Relaxed crystal structures

V3Ir (Pm-3n), relaxed in r2SCAN:
{"group": "Pm-3n", "cell": {"a": 4.756}, "sites": [["V", "6c", 0.25, 0, 0.5], ["Ir", "2a", 0, 0, 0]]}

V2IrBe3 (R-3m), relaxed in r2SCAN:
{"group": "R-3m", "cell": {"a": 4.514, "c": 11.171}, "sites": [["Ir", "3a", 0, 0, 0], ["Be", "9d", 0.5, 0, 0.5], ["V", "6c", 0, 0, 0.3853]]}

V3IrBe4 (Im-3m), relaxed in r2SCAN:
{"group": "Im-3m", "cell": {"a": 5.582}, "sites": [["Ir", "2a", 0, 0, 0], ["V", "6b", 0, 0.5, 0.5], ["Be", "8c", 0.25, 0.25, 0.25]]}

VBe (P4/mmm), relaxed in r2SCAN:
{"group": "P4/mmm", "cell": {"a": 2.968, "c": 2.44}, "sites": [["V", "1a", 0, 0, 0], ["Be", "1d", 0.5, 0.5, 0.5]]}

V3IrB4 (Pmmm), relaxed in r2SCAN:
{"group": "Pmmm", "cell": {"a": 2.942, "b": 3.019, "c": 8.271}, "sites": [["Ir", "1a", 0, 0, 0], ["V", "2t", 0.5, 0.5, 0.2043], ["V", "1g", 0, 0.5, 0.5], ["B", "2q", 0, 0, 0.2823], ["B", "2s", 0.5, 0, 0.395]]}

V2IrB2 (Immm), relaxed in r2SCAN:
{"group": "Immm", "cell": {"a": 7.037, "b": 4.614, "c": 3.199}, "sites": [["Ir", "2a", 0, 0, 0], ["V", "4f", 0.2002, 0.5, 0], ["B", "4h", 0, 0.3138, 0.5]]}

V3IrB4 (P-6m2), relaxed in r2SCAN:
{"group": "P-6m2", "cell": {"a": 2.926, "c": 10.085}, "sites": [["Ir", "1c", "1/3", "2/3", 0], ["V", "2g", 0, 0, 0.2044], ["V", "1b", 0, 0, 0.5], ["B", "2h", "1/3", "2/3", 0.3488], ["B", "2i", "2/3", "1/3", 0.3464]]}

V3IrB4 (I-4m2), relaxed in r2SCAN:
{"group": "I-4m2", "cell": {"a": 2.977, "c": 16.542}, "sites": [["Ir", "2a", 0, 0, 0], ["V", "4e", 0, 0, 0.3973], ["V", "2c", 0, 0.5, 0.25], ["B", "4e", 0, 0, 0.141], ["B", "4f", 0, 0.5, 0.8025]]}

V3B4 (P-4m2), relaxed in r2SCAN:
{"group": "P-4m2", "cell": {"a": 2.993, "c": 6.581}, "sites": [["V", "1a", 0, 0, 0], ["V", "2g", 0, 0.5, 0.3739], ["B", "2g", 0, 0.5, 0.7263], ["B", "2f", 0.5, 0.5, 0.1316]]}

V6FeIr (Pm-3), relaxed in r2SCAN:
{"group": "Pm-3", "cell": {"a": 4.707}, "sites": [["V", "6f", 0.2539, 0, 0.5], ["Ir", "1a", 0, 0, 0], ["Fe", "1b", 0.5, 0.5, 0.5]]}
